Relaxed structures: BaPdGe

Films of BaPdGe were cut with (001) or (110) faces. Each has the bulk's composition, and bare surfaces. Indices refer to the conventional cell of the ordered crystal (P213). The in-plane lattice was held at the bulk's, and all atoms relaxed.

BaPdGe (P213), relaxed in PBEsol:
{"group": "P2_13", "cell": {"a": 6.736}, "sites": [["Ba", "4a", 0.1126, 0.1126, 0.1126], ["Ge", "4a", 0.0907, 0.5907, 0.9093], ["Pd", "4a", 0.1592, 0.3408, 0.6592]]}

BaPdGe (P213), relaxed in r2SCAN+SOC:
{"group": "P2_13", "cell": {"a": 6.806}, "sites": [["Ba", "4a", 0.1129, 0.1129, 0.1129], ["Ge", "4a", 0.0912, 0.5912, 0.9088], ["Pd", "4a", 0.1577, 0.3423, 0.6577]]}

The (001) surface of BaPdGe (P213), 13.5 Å film, relaxed in r2SCAN:
24
Lattice="6.8072 0 0 0 6.8072 0 0 0 25.2477" pbc="T T F"
Ba 0.667 2.808 6.633
Pd 2.287 5.452 6.712
Ge 4.077 3.873 6.973
Ge 0.585 6.269 8.176
Ba 4.161 0.723 8.254
Pd 5.751 4.499 8.596
Pd 1.082 1.139 9.851
Ba 2.634 4.195 10.174
Ge 6.196 2.822 10.301
Ge 2.788 0.63 11.525
Ba 6.04 6.072 11.694
Pd 4.474 2.361 11.972
Pd 2.334 5.764 13.275
Ba 0.767 2.669 13.554
Ge 4.019 4.033 13.722
Ge 0.611 6.226 14.947
Ba 4.173 0.792 15.074
Pd 5.725 4.543 15.397
Pd 1.056 1.095 16.651
Ba 2.646 4.126 16.993
Ge 6.222 2.865 17.072
Ge 2.73 0.47 18.275
Pd 4.52 2.049 18.536
Ba 6.14 6.211 18.614

The (001) surface of BaPdGe (P213), 13.5 Å film, relaxed in PBEsol:
24
Lattice="6.7355 0 0 0 6.7355 0 0 0 25.2477" pbc="T T F"
Ba 0.668 2.777 6.74
Pd 2.259 5.416 6.73
Ge 4.006 3.82 7.035
Ge 0.579 6.199 8.218
Ba 4.112 0.718 8.319
Pd 5.673 4.461 8.642
Pd 1.089 1.136 9.867
Ba 2.608 4.154 10.205
Ge 6.135 2.793 10.326
Ge 2.762 0.616 11.542
Ba 5.983 6.002 11.703
Pd 4.437 2.321 11.987
Pd 2.298 5.689 13.261
Ba 0.753 2.634 13.545
Ge 3.974 3.984 13.706
Ge 0.6 6.16 14.921
Ba 4.128 0.786 15.042
Pd 5.647 4.503 15.38
Pd 1.062 1.093 16.606
Ba 2.624 4.086 16.929
Ge 6.157 2.831 17.03
Ge 2.73 0.452 18.213
Pd 4.476 2.048 18.517
Ba 6.068 6.145 18.507

The (110) surface of BaPdGe (P213), 14.3 Å film, relaxed in r2SCAN:
36
Lattice="6.8072 0 0 0 9.6268 0 0 0 27.0534" pbc="T T F"
Ba 2.74 7.502 6.669
Ge 6.097 6.259 7.4
Ba 4.151 3.37 7.479
Pd 2.241 0.905 7.941
Pd 1.067 4.93 8.32
Ge 0.551 2.58 8.414
Pd 4.507 7.14 9.028
Ge 4.178 9.576 8.99
Pd 5.738 1.576 9.927
Ge 2.752 5.668 9.911
Ba 0.685 8.55 9.871
Ba 6.044 4.826 11.022
Ba 2.665 2.418 11.245
Ge 6.206 1.532 12.33
Pd 2.351 5.701 12.327
Ba 4.171 8.301 12.319
Pd 1.09 0.013 13.205
Ge 0.628 7.228 13.177
Pd 4.494 2.394 13.848
Ge 4.032 4.805 13.877
Ge 2.802 0.875 14.723
Ba 0.767 3.733 14.734
Pd 5.755 6.332 14.726
Ba 6.068 9.616 15.808
Ba 2.64 7.208 16.031
Pd 2.334 0.831 17.126
Ge 6.155 6.366 17.142
Ba 4.089 3.484 17.183
Pd 1.103 4.894 18.026
Ge 0.775 2.457 18.063
Ge 3.954 9.454 18.639
Pd 4.471 7.103 18.733
Pd 5.645 1.502 19.112
Ba 0.747 8.664 19.575
Ge 2.693 5.774 19.653
Ba 6.144 4.531 20.385

The (110) surface of BaPdGe (P213), 14.3 Å film, relaxed in PBEsol:
36
Lattice="6.7355 0 0 0 9.5254 0 0 0 27.0534" pbc="T T F"
Ba 2.705 7.417 6.76
Ge 6.016 6.193 7.438
Ba 4.084 3.352 7.565
Pd 2.209 0.876 7.985
Pd 1.064 4.892 8.348
Ge 0.545 2.558 8.447
Ge 4.141 9.474 9.042
Pd 4.473 7.059 9.094
Ba 0.683 8.454 9.916
Pd 5.674 1.576 9.959
Ge 2.724 5.598 9.954
Ba 5.984 4.776 11.048
Ba 2.638 2.382 11.263
Ge 6.142 1.519 12.337
Pd 2.323 5.624 12.345
Ba 4.132 8.212 12.337
Pd 1.09 0.013 13.197
Ge 0.626 7.153 13.174
Pd 4.458 2.368 13.857
Ge 3.994 4.754 13.88
Ge 2.775 0.862 14.716
Ba 0.764 3.695 14.716
Pd 5.691 6.283 14.708
Ba 6.005 9.524 15.791
Ba 2.617 7.131 16.005
Pd 2.306 0.805 17.095
Ba 4.051 3.452 17.137
Ge 6.091 6.309 17.099
Ge 0.773 2.433 18.012
Pd 1.105 4.847 17.96
Ge 3.912 9.349 18.606
Pd 4.432 7.014 18.705
Pd 5.576 1.506 19.068
Ba 0.716 8.555 19.488
Ge 2.648 5.714 19.615
Ba 6.073 4.49 20.294

The (110) surface of BaPdGe (P213), 14.3 Å film, relaxed in r2SCAN+SOC:
36
Lattice="6.8056 0 0 0 9.6246 0 0 0 27.0534" pbc="T T F"
Ba 2.738 7.504 6.666
Ge 6.096 6.259 7.4
Ba 4.15 3.371 7.478
Pd 2.241 0.906 7.943
Pd 1.068 4.93 8.32
Ge 0.55 2.58 8.414
Pd 4.505 7.138 9.026
Ge 4.178 9.574 8.99
Pd 5.737 1.576 9.927
Ge 2.751 5.667 9.912
Ba 0.685 8.547 9.871
Ba 6.042 4.825 11.023
Ba 2.664 2.416 11.243
Ge 6.204 1.531 12.33
Pd 2.351 5.699 12.328
Ba 4.17 8.299 12.32
Pd 1.09 0.013 13.206
Ge 0.628 7.227 13.176
Pd 4.493 2.393 13.848
Ge 4.031 4.804 13.877
Ge 2.801 0.875 14.724
Ba 0.767 3.732 14.734
Pd 5.754 6.332 14.725
Ba 6.066 9.614 15.81
Ba 2.639 7.206 16.03
Pd 2.334 0.831 17.126
Ge 6.154 6.364 17.141
Ba 4.088 3.484 17.183
Pd 1.103 4.893 18.027
Ge 0.775 2.457 18.064
Ge 3.953 9.45 18.64
Pd 4.471 7.101 18.733
Pd 5.644 1.5 19.111
Ba 0.747 8.66 19.576
Ge 2.693 5.772 19.654
Ba 6.141 4.527 20.387
